Relaxed structures: R-3m CuAlO2(01-12) on Pnma CsPbBr3(010)

4 cells of CuAlO2(01-12) on 1 of CsPbBr3(010), with [4-3-11] along [001]; the film is strained by +3.8% and −3.3% in the plane and +0.2% along its normal. The learned potential PET-MAD placed the film on the substrate, for up to three pairs of terminations. DFT then relaxed up to 6 Å on each side of the interface, with the rest of the substrate held and the rest of the film rigid, and the same atoms of each slab alone.

The interface (32 Al, 24 Br, 8 Cs, 32 Cu, 64 O and 8 Pb atoms), relaxed in r2SCAN+rVV10:
168
Lattice="7.9385 0 0 0 8.429 0 0 0 53.76" pbc="T T F"
Br 0.334 0.029 6.662
Br 3.622 4.257 6.666
Cs 7.91 3.66 6.948
Cs 4.011 7.874 6.949
Br 5.485 1.664 9.268
Br 6.424 5.88 9.27
Pb 3.96 4.213 9.589
Pb 0.011 8.424 9.585
Br 1.503 2.573 10.058
Br 2.468 6.785 10.058
Cs 3.791 0.582 12.62
Br 4.482 4.184 12.62
Cs 0.179 4.796 12.62
Br 7.426 8.398 12.62
Br 1.507 2.561 15.151
Br 2.463 6.776 15.151
Pb 0 0 15.559
Pb 3.969 4.215 15.559
Br 5.476 1.653 15.968
Br 6.432 5.868 15.968
Br 0.513 0.031 18.498
Cs 7.76 3.633 18.498
Br 3.457 4.245 18.498
Cs 4.148 7.847 18.498
Br 5.476 1.653 21.029
Br 6.432 5.868 21.029
Pb 0 0 21.438
Pb 3.969 4.215 21.438
Br 1.507 2.561 21.846
Br 2.463 6.776 21.846
Cs 3.883 0.538 24.249
Cs 0.189 4.817 24.313
Br 4.502 4.335 24.406
Br 7.405 8.336 24.406
Br 1.756 2.396 26.374
Br 2.398 6.895 26.86
Pb 0.042 0.296 27.366
Br 5.358 1.75 27.439
Pb 3.864 4.36 27.381
Br 7.191 4.891 27.809
O 0.115 1.829 29.464
O 2.15 4.005 29.455
O 4.093 6.052 29.532
O 6.097 8.15 29.553
Al 0.365 3.649 29.939
Al 6.308 1.499 30.041
Cu 1.319 0.563 30.116
Cu 3.264 2.642 30.089
Cu 5.296 4.757 30.102
Al 2.4 5.712 30.131
Cu 7.285 6.851 30.079
Al 4.409 7.776 30.116
O 4.456 1.271 30.533
O 6.459 3.371 30.525
O 2.521 7.623 30.516
O 0.568 5.534 30.553
O 0.682 3.356 31.829
O 6.622 1.239 31.882
O 2.68 5.47 31.933
O 4.643 7.56 31.932
Al 4.817 0.987 32.4
Cu 1.85 2.04 32.383
Al 6.822 3.075 32.374
Cu 3.856 4.142 32.425
Al 0.856 5.183 32.394
Cu 5.827 6.234 32.428
Al 2.829 7.315 32.415
Cu 7.796 8.342 32.401
O 3.013 0.716 32.934
O 5.013 2.81 32.932
O 7 4.909 32.925
O 1.036 7.031 32.936
O 5.173 0.651 34.233
O 7.165 2.758 34.224
O 1.205 4.863 34.231
O 3.19 6.978 34.241
Al 3.372 0.381 34.764
Cu 0.397 1.436 34.762
Al 5.357 2.488 34.764
Cu 2.381 3.543 34.762
Al 7.341 4.595 34.764
Cu 4.366 5.65 34.762
Al 1.388 6.702 34.764
Cu 6.35 7.757 34.762
O 1.575 0.128 35.295
O 3.559 2.235 35.295
O 5.544 4.342 35.295
O 7.528 6.45 35.295
O 3.717 0.072 36.595
O 5.702 2.18 36.595
O 7.686 4.287 36.595
O 1.733 6.394 36.595
Cu 6.882 0.872 37.125
Al 3.904 1.924 37.126
Cu 0.928 2.979 37.125
Al 5.888 4.031 37.126
Cu 2.912 5.086 37.125
Al 7.873 6.138 37.126
Cu 4.897 7.193 37.125
Al 1.919 8.245 37.126
O 2.106 1.671 37.658
O 4.09 3.778 37.658
O 6.075 5.886 37.658
O 0.121 7.993 37.658
O 4.249 1.615 38.957
O 6.233 3.723 38.957
O 0.279 5.83 38.957
O 2.264 7.937 38.957
Cu 5.428 0.307 39.487
Al 2.45 1.359 39.488
Cu 7.413 2.415 39.487
Al 4.435 3.467 39.488
Cu 1.459 4.522 39.487
Al 6.42 5.574 39.488
Cu 3.444 6.629 39.487
Al 0.466 7.681 39.488
O 0.652 1.107 40.02
O 2.637 3.214 40.02
O 4.622 5.321 40.02
O 6.606 7.429 40.02
O 2.795 1.051 41.32
O 4.78 3.159 41.32
O 6.764 5.266 41.32
O 0.811 7.373 41.32
Cu 5.96 1.851 41.849
Cu 0.006 3.958 41.849
Cu 1.99 6.065 41.849
Cu 3.975 8.172 41.849
Al 0.997 0.795 41.85
Al 2.982 2.903 41.85
Al 4.966 5.01 41.85
Al 6.951 7.117 41.85
O 7.134 0.522 42.378
O 1.18 2.63 42.378
O 3.164 4.737 42.378
O 5.149 6.844 42.378
O 1.343 0.473 43.688
O 3.327 2.58 43.688
O 5.312 4.687 43.688
O 7.296 6.794 43.688
Al 7.485 0.191 44.222
Cu 4.494 1.259 44.187
Al 1.532 2.299 44.222
Cu 6.479 3.366 44.187
Al 3.516 4.406 44.222
Cu 0.525 5.473 44.187
Al 5.501 6.513 44.222
Cu 2.51 7.58 44.187
O 7.651 2.04 44.686
O 1.697 4.147 44.686
O 3.682 6.254 44.686
O 5.667 8.361 44.686
O 1.825 2.014 46.123
O 3.81 4.121 46.123
O 5.795 6.229 46.123
O 7.779 8.336 46.123
Al 7.864 1.87 46.509
Al 1.91 3.977 46.509
Al 3.895 6.084 46.509
Al 5.879 8.191 46.509
Cu 3.025 0.668 46.578
Cu 5.01 2.775 46.578
Cu 6.995 4.883 46.578
Cu 1.041 6.99 46.578
O 6.196 1.463 47.099
O 0.242 3.57 47.099
O 2.227 5.677 47.099
O 4.212 7.784 47.099

The strained slab of R-3m CuAlO2(01-12) alone (32 Al, 32 Cu and 64 O atoms), relaxed in r2SCAN+rVV10:
128
Lattice="7.9385 0 0 0 8.429 0 0 0 30.72" pbc="T T F"
O 0.148 1.828 6.571
O 2.133 3.936 6.571
O 4.118 6.043 6.57
O 6.103 8.15 6.57
Cu 1.334 0.52 7.105
Cu 3.319 2.628 7.105
Cu 5.304 4.735 7.105
Cu 7.288 6.842 7.105
Al 6.422 1.419 7.162
Al 0.468 3.526 7.162
Al 2.453 5.634 7.162
Al 4.438 7.741 7.162
O 4.518 1.278 7.544
O 6.503 3.385 7.544
O 0.55 5.492 7.544
O 2.534 7.599 7.544
O 6.637 1.248 8.975
O 0.683 3.355 8.975
O 2.667 5.462 8.975
O 4.652 7.57 8.975
Al 4.816 0.989 9.443
Al 6.801 3.096 9.443
Al 0.847 5.204 9.443
Al 2.832 7.311 9.443
Cu 1.854 2.03 9.484
Cu 3.838 4.136 9.483
Cu 5.823 6.244 9.484
Cu 7.807 8.351 9.484
O 3.022 0.706 9.976
O 5.007 2.813 9.976
O 6.991 4.92 9.976
O 1.038 7.027 9.976
O 5.175 0.655 11.284
O 7.159 2.763 11.284
O 1.205 4.87 11.284
O 3.19 6.977 11.284
Al 3.372 0.381 11.816
Cu 0.397 1.436 11.815
Al 5.357 2.488 11.816
Cu 2.381 3.543 11.815
Al 7.341 4.595 11.816
Cu 4.366 5.65 11.815
Al 1.388 6.702 11.816
Cu 6.35 7.757 11.815
O 1.575 0.128 12.348
O 3.559 2.235 12.348
O 5.544 4.342 12.348
O 7.528 6.45 12.348
O 3.717 0.072 13.647
O 5.702 2.18 13.647
O 7.686 4.287 13.647
O 1.733 6.394 13.647
Cu 6.882 0.872 14.177
Al 3.904 1.924 14.178
Cu 0.928 2.979 14.177
Al 5.888 4.031 14.178
Cu 2.912 5.086 14.177
Al 7.873 6.138 14.178
Cu 4.897 7.193 14.177
Al 1.919 8.245 14.178
O 2.106 1.671 14.71
O 4.09 3.778 14.71
O 6.075 5.886 14.71
O 0.121 7.993 14.71
O 4.249 1.615 16.01
O 6.233 3.723 16.01
O 0.279 5.83 16.01
O 2.264 7.937 16.01
Cu 5.428 0.307 16.539
Al 2.45 1.359 16.54
Cu 7.413 2.415 16.539
Al 4.435 3.467 16.54
Cu 1.459 4.522 16.539
Al 6.42 5.574 16.54
Cu 3.444 6.629 16.539
Al 0.466 7.681 16.54
O 0.652 1.107 17.072
O 2.637 3.214 17.072
O 4.622 5.321 17.072
O 6.606 7.429 17.072
O 2.795 1.051 18.372
O 4.78 3.159 18.372
O 6.764 5.266 18.372
O 0.811 7.373 18.372
Al 0.997 0.795 18.903
Cu 5.96 1.851 18.902
Al 2.982 2.903 18.903
Cu 0.006 3.958 18.902
Al 4.966 5.01 18.903
Cu 1.99 6.065 18.902
Al 6.951 7.117 18.903
Cu 3.975 8.172 18.902
O 7.134 0.522 19.43
O 1.18 2.63 19.43
O 3.164 4.737 19.43
O 5.149 6.844 19.43
O 1.343 0.473 20.74
O 3.327 2.58 20.74
O 5.312 4.687 20.74
O 7.296 6.794 20.74
Cu 4.494 1.259 21.239
Cu 6.479 3.366 21.239
Cu 0.525 5.473 21.239
Cu 2.51 7.58 21.239
Al 7.485 0.191 21.274
Al 1.532 2.299 21.274
Al 3.516 4.406 21.274
Al 5.501 6.513 21.274
O 7.651 2.04 21.738
O 1.697 4.147 21.738
O 3.682 6.254 21.738
O 5.667 8.361 21.738
O 1.825 2.014 23.175
O 3.81 4.121 23.175
O 5.795 6.229 23.175
O 7.779 8.336 23.175
Cu 3.025 0.668 23.63
Al 7.864 1.87 23.562
Cu 5.01 2.775 23.63
Al 1.91 3.977 23.562
Cu 6.995 4.883 23.63
Al 3.895 6.084 23.562
Cu 1.041 6.99 23.63
Al 5.879 8.191 23.562
O 6.196 1.463 24.151
O 0.242 3.57 24.151
O 2.227 5.677 24.151
O 4.212 7.784 24.151

The interface (32 Al, 24 Br, 8 Cs, 32 Cu, 64 O and 8 Pb atoms), relaxed in r2SCAN+rVV10:
168
Lattice="7.9385 0 0 0 8.429 0 0 0 53.76" pbc="T T F"
Br 1.505 2.503 6.628
Br 2.477 6.724 6.628
Pb 3.928 4.142 6.851
Pb 0.044 8.354 6.851
Br 5.606 1.722 7.41
Br 6.309 5.936 7.416
Br 0.515 0.004 9.677
Cs 7.768 3.653 9.727
Br 3.457 4.221 9.681
Cs 4.153 7.87 9.726
Br 5.476 1.653 12.273
Br 6.432 5.868 12.273
Pb 0 0 12.681
Pb 3.969 4.215 12.681
Br 1.507 2.561 13.09
Br 2.463 6.776 13.09
Cs 3.791 0.582 15.621
Br 4.482 4.184 15.621
Cs 0.179 4.796 15.621
Br 7.426 8.398 15.621
Br 1.507 2.561 18.152
Br 2.463 6.776 18.152
Pb 0 0 18.56
Pb 3.969 4.215 18.56
Br 5.476 1.653 18.968
Br 6.432 5.868 18.968
Br 0.513 0.031 21.499
Cs 7.76 3.633 21.499
Br 3.457 4.245 21.499
Cs 4.148 7.847 21.499
Br 5.608 1.72 23.962
Br 6.284 5.929 23.987
Pb 3.957 4.161 24.478
Br 2.29 6.56 24.544
Pb 7.927 8.377 24.48
Br 1.665 2.337 24.601
Cs 3.984 0.191 26.907
Cs 7.928 4.446 26.916
Br 7.677 0.163 27.49
Br 3.881 4.436 27.503
O 4.411 1.772 29.527
O 6.437 3.914 29.543
O 0.443 5.988 29.532
O 2.457 8.129 29.527
Al 4.701 3.536 30.036
Al 0.73 7.748 30.046
Cu 5.599 0.477 30.125
Cu 7.603 2.603 30.125
Cu 1.631 4.694 30.126
Cu 3.63 6.818 30.117
Al 2.75 1.397 30.177
Al 6.719 5.613 30.184
O 0.864 1.247 30.544
O 2.826 3.331 30.545
O 4.835 5.467 30.548
O 6.796 7.545 30.553
O 4.968 3.307 31.897
O 1.001 7.522 31.902
O 2.993 1.189 31.968
O 6.963 5.405 31.973
Al 1.167 0.926 32.423
Cu 6.14 1.984 32.431
Al 3.164 3.046 32.42
Al 5.136 5.14 32.423
Cu 2.172 6.198 32.433
Al 7.132 7.261 32.425
Cu 0.194 4.077 32.472
Cu 4.164 8.291 32.469
O 7.31 0.657 32.956
O 1.365 2.755 32.961
O 3.34 4.871 32.956
O 5.333 6.97 32.963
O 1.53 0.592 34.26
O 3.522 2.707 34.259
O 5.499 4.806 34.26
O 7.492 6.922 34.26
Al 7.669 0.322 34.794
Cu 4.693 1.377 34.793
Al 1.715 2.429 34.794
Cu 6.678 3.484 34.793
Al 3.7 4.536 34.794
Cu 0.724 5.591 34.793
Al 5.684 6.643 34.794
Cu 2.709 7.698 34.793
O 5.871 0.069 35.326
O 7.856 2.176 35.326
O 1.902 4.283 35.326
O 3.887 6.391 35.326
O 0.076 0.013 36.626
O 2.06 2.121 36.626
O 4.045 4.228 36.626
O 6.029 6.335 36.626
Cu 3.24 0.813 37.156
Al 0.262 1.865 37.157
Cu 5.225 2.92 37.156
Al 2.247 3.972 37.157
Cu 7.209 5.027 37.156
Al 4.231 6.079 37.157
Cu 1.255 7.134 37.156
Al 6.216 8.186 37.157
O 6.403 1.612 37.689
O 0.449 3.719 37.689
O 2.433 5.827 37.689
O 4.418 7.934 37.689
O 0.607 1.556 38.988
O 2.591 3.664 38.988
O 4.576 5.771 38.988
O 6.561 7.878 38.988
Cu 1.787 0.248 39.518
Al 6.747 1.3 39.519
Cu 3.771 2.356 39.518
Al 0.793 3.408 39.519
Cu 5.756 4.463 39.518
Al 2.778 5.515 39.519
Cu 7.74 6.57 39.518
Al 4.762 7.622 39.519
O 4.949 1.048 40.051
O 6.934 3.155 40.051
O 0.98 5.262 40.051
O 2.965 7.37 40.051
O 7.092 0.992 41.35
O 1.138 3.1 41.35
O 3.123 5.207 41.35
O 5.107 7.314 41.35
Al 5.294 0.736 41.881
Cu 2.318 1.792 41.88
Al 7.278 2.844 41.881
Cu 4.303 3.899 41.88
Al 1.324 4.951 41.881
Cu 6.287 6.006 41.88
Al 3.309 7.058 41.881
Cu 0.333 8.113 41.88
O 3.492 0.464 42.409
O 5.477 2.571 42.409
O 7.461 4.678 42.409
O 1.508 6.785 42.409
O 5.639 0.414 43.718
O 7.624 2.521 43.718
O 1.67 4.628 43.718
O 3.655 6.735 43.718
Cu 0.853 1.2 44.218
Cu 2.837 3.307 44.218
Cu 4.822 5.414 44.218
Cu 6.806 7.521 44.218
Al 3.844 0.132 44.252
Al 5.828 2.24 44.252
Al 7.813 4.347 44.252
Al 1.859 6.454 44.252
O 4.01 1.98 44.717
O 5.994 4.088 44.717
O 0.04 6.195 44.717
O 2.025 8.302 44.717
O 6.122 1.955 46.154
O 0.168 4.062 46.154
O 2.153 6.17 46.154
O 4.138 8.277 46.154
Al 4.222 1.811 46.54
Al 6.207 3.918 46.54
Al 0.253 6.025 46.54
Al 2.238 8.132 46.54
Cu 7.322 0.609 46.609
Cu 1.368 2.716 46.609
Cu 3.353 4.824 46.609
Cu 5.337 6.931 46.609
O 2.554 1.404 47.129
O 4.539 3.511 47.129
O 6.524 5.618 47.129
O 0.57 7.725 47.129
